Relaxed crystal structures

Rh3InC (Pm-3m), relaxed in r2SCAN:
{"group": "Pm-3m", "cell": {"a": 4.083}, "sites": [["Rh", "3c", 0, 0.5, 0.5], ["C", "1b", 0.5, 0.5, 0.5], ["In", "1a", 0, 0, 0]]}

Rh3PbC (Pm-3m), relaxed in r2SCAN:
{"group": "Pm-3m", "cell": {"a": 4.147}, "sites": [["Rh", "3c", 0, 0.5, 0.5], ["C", "1b", 0.5, 0.5, 0.5], ["Pb", "1a", 0, 0, 0]]}

Rh3TlC (Pm-3m), relaxed in r2SCAN:
{"group": "Pm-3m", "cell": {"a": 4.115}, "sites": [["Rh", "3c", 0, 0.5, 0.5], ["C", "1b", 0.5, 0.5, 0.5], ["Tl", "1a", 0, 0, 0]]}

Ni3CdC (Pm-3m), relaxed in PBEsol:
{"group": "Pm-3m", "cell": {"a": 3.807}, "sites": [["Ni", "3c", 0, 0.5, 0.5], ["C", "1b", 0.5, 0.5, 0.5], ["Cd", "1a", 0, 0, 0]]}
